Relaxed structures: Fm-3m Pt(111) on R-3c Al2O3(0001)

3 cells of Pt(111) on 1 of Al2O3(0001), with [11-2] along [1-210]; the film is strained by −1.5% and −1.5% in the plane and +2.2% along its normal. The learned potential PET-MAD placed the film on the substrate, for up to three pairs of terminations. DFT then relaxed up to 6 Å on each side of the interface, with the rest of the substrate held and the rest of the film rigid, and the same atoms of each slab alone.

The interface (Al16O24Pt18), relaxed in r2SCAN+rVV10:
58
Lattice="4.7491 0 0 -2.3745 4.1128 0 0 0 43.2" pbc="T T F"
Al 0.001 2.742 6.832
O 3.249 0.062 7.024
O 0.804 1.268 7.024
O 3.071 2.781 7.024
Al 2.375 1.37 7.907
Al 0 0 8.17
O 1.637 0.089 9.171
O 3.853 1.371 9.172
O 1.634 2.649 9.17
Al 0 2.741 10.046
Al 2.374 1.371 10.502
O 0.727 1.482 11.348
O -1.454 2.742 11.348
O 0.727 4.001 11.348
Al 0 0 12.186
Al 0 2.742 12.669
O 1.454 0 13.507
O -0.727 1.26 13.507
O 1.647 2.853 13.507
Al 2.374 1.371 14.345
Al 0 0 14.828
O 3.102 0.111 15.665
O 0.92 1.371 15.665
O 3.102 2.631 15.665
Al 0 2.742 16.504
Al 2.374 1.371 16.986
O -0.727 1.482 17.824
O 1.454 2.742 17.824
O -0.727 4.001 17.824
Al 4.746 0.003 18.654
Al -0.006 2.751 19.145
O 3.266 0.024 19.994
O 0.735 1.282 19.995
O 3.093 2.849 19.995
Al 2.36 1.39 20.974
Al 4.733 0.021 21.238
O 1.555 0.113 22.137
O 3.869 1.346 22.127
O 1.642 2.729 22.127
Al -0.019 2.768 22.632
Pt 1.497 0.132 24.618
Pt 3.864 1.416 24.623
Pt 1.577 2.826 24.625
Pt 1.478 0.163 27.161
Pt 3.853 1.541 27.162
Pt 1.467 2.911 27.163
Pt 2.724 0.74 29.507
Pt 0.351 2.109 29.514
Pt 2.725 3.482 29.508
Pt 4.174 0.963 31.834
Pt 1.8 2.334 31.834
Pt -0.575 3.705 31.834
Pt 1.008 0.961 34.134
Pt 3.382 2.331 34.134
Pt 1.008 3.702 34.134
Pt 2.588 0.963 36.475
Pt 0.214 2.333 36.475
Pt 2.588 3.704 36.475

The strained slab of Fm-3m Pt(111) alone (Pt18), relaxed in r2SCAN+rVV10:
18
Lattice="4.7491 0 0 -2.3745 4.1128 0 0 0 25.6" pbc="T T F"
Pt 4.008 1.018 7.042
Pt 1.633 2.389 7.042
Pt -0.741 3.76 7.042
Pt 0.833 1.003 9.364
Pt 3.208 2.374 9.364
Pt 0.833 3.745 9.364
Pt 2.428 1.021 11.658
Pt 0.054 2.392 11.658
Pt 2.428 3.763 11.658
Pt 4.022 1.034 13.948
Pt 1.648 2.405 13.948
Pt -0.727 3.776 13.948
Pt 0.856 1.032 16.249
Pt 3.23 2.403 16.249
Pt 0.856 3.774 16.249
Pt 2.436 1.034 18.589
Pt 0.062 2.405 18.589
Pt 2.436 3.776 18.589
